Relaxed structures: R-3m Ti5Al2C3(0001) on P63/mmc Ta2GaC(0001)

1 cell of Ti5Al2C3(0001) on 1 of Ta2GaC(0001), with [2-1-10] along [11-20]; the film is strained by +1.2% and +1.2% in the plane and −0.6% along its normal. The learned potential PET-MAD placed the film on the substrate, for up to three pairs of terminations. DFT then relaxed up to 6 Å on each side of the interface, with the rest of the substrate held and the rest of the film rigid, and the same atoms of each slab alone.

The interface (2 Al, 5 C, 2 Ga, 4 Ta and 5 Ti atoms), relaxed in r2SCAN+rVV10:
18
Lattice="3.0966 0 0 -1.5483 2.6817 0 0 0 40.96" pbc="T T F"
Ga 0.002 1.788 6.671
Ta 1.55 0.899 8.796
C 0.002 0.003 10.032
Ta 0 1.792 11.29
Ga 1.548 0.894 13.443
Ta 0.018 1.78 15.593
C -1.515 2.666 16.848
Ta 1.596 0.87 18.084
Ti -0.11 1.857 20.554
C 2.989 0.068 21.672
Ti 1.446 0.959 22.932
C -0.1 1.851 24.238
Ti 2.997 0.064 25.298
Al 1.449 0.958 27.575
Ti 2.998 0.064 29.814
C -0.099 1.852 30.949
Ti 1.449 0.958 32.101
Al 3.001 0.068 34.316

The strained slab of R-3m Ti5Al2C3(0001) alone (2 Al, 3 C and 5 Ti atoms), relaxed in r2SCAN+rVV10:
10
Lattice="3.0966 0 0 -1.5483 2.6817 0 0 0 26.88" pbc="T T F"
Ti 0 1.796 6.587
C 0.003 0.007 7.587
Ti 1.552 0.9 8.916
C 0.003 1.795 10.19
Ti 0.004 0.007 11.253
Al 1.552 0.9 13.53
Ti 0.005 0.007 15.769
C 0.005 1.795 16.904
Ti 1.553 0.901 18.056
Al 0.008 0.011 20.271

The interface (2 Al, 5 C, 2 Ga, 4 Ta and 5 Ti atoms), relaxed in r2SCAN+rVV10:
18
Lattice="3.0966 0 0 -1.5483 2.6817 0 0 0 40.32" pbc="T T F"
Ga 0.002 1.788 6.527
Ta 1.55 0.899 8.652
C 0.002 0.003 9.888
Ta 0 1.792 11.146
Ga 1.548 0.894 13.299
Ta -0.017 1.798 15.445
C 3.09 0.004 16.683
Ta 1.549 0.893 17.917
Al -0.005 1.79 20.158
Ti 1.542 0.896 22.381
C 3.092 0.001 23.526
Ti -0.004 1.788 24.652
Al 1.541 0.896 26.917
Ti -0.008 1.79 29.194
C 3.089 0.002 30.256
Ti 1.539 0.895 31.52
C -0.007 1.79 32.847
Ti 3.087 0.002 33.84

The strained slab of R-3m Ti5Al2C3(0001) alone (2 Al, 3 C and 5 Ti atoms), relaxed in r2SCAN+rVV10:
10
Lattice="3.0966 0 0 -1.5483 2.6817 0 0 0 26.88" pbc="T T F"
Al -0.002 1.785 6.61
Ti 1.542 0.893 8.811
C 1.541 2.681 9.963
Ti -0.007 1.787 11.087
Al 1.539 0.894 13.348
Ti -0.009 1.788 15.626
C 3.088 0 16.688
Ti 1.537 0.893 17.952
C -0.009 1.788 19.279
Ti 3.086 0 20.272

The interface (2 Al, 5 C, 2 Ga, 4 Ta and 5 Ti atoms), relaxed in r2SCAN+rVV10:
18
Lattice="3.0966 0 0 -1.5483 2.6817 0 0 0 40.96" pbc="T T F"
Ga 0.002 1.788 6.81
Ta 1.55 0.899 8.935
C 0.002 0.003 10.171
Ta 0 1.792 11.429
Ga 1.548 0.894 13.582
Ta -0.017 1.798 15.731
C 3.089 0.005 16.968
Ta 1.548 0.894 18.201
Al -0.006 1.791 20.442
Ti 1.544 0.896 22.688
C 3.092 0.002 23.759
Ti -0.004 1.789 25.041
C 1.545 0.895 26.328
Ti 3.093 0.001 27.393
Al -0.003 1.788 29.67
Ti 1.544 2.68 31.918
C 1.544 0.892 33.056
Ti -0.005 1.785 34.181

The strained slab of R-3m Ti5Al2C3(0001) alone (2 Al, 3 C and 5 Ti atoms), relaxed in r2SCAN+rVV10:
10
Lattice="3.0966 0 0 -1.5483 2.6817 0 0 0 26.88" pbc="T T F"
Al -0.003 1.788 6.579
Ti 1.541 0.896 8.81
C 3.09 0.002 9.886
Ti -0.007 1.79 11.161
C 1.541 0.895 12.448
Ti 3.089 0.001 13.513
Al -0.007 1.789 15.79
Ti 1.54 2.681 18.038
C 1.54 0.893 19.176
Ti -0.009 1.785 20.301
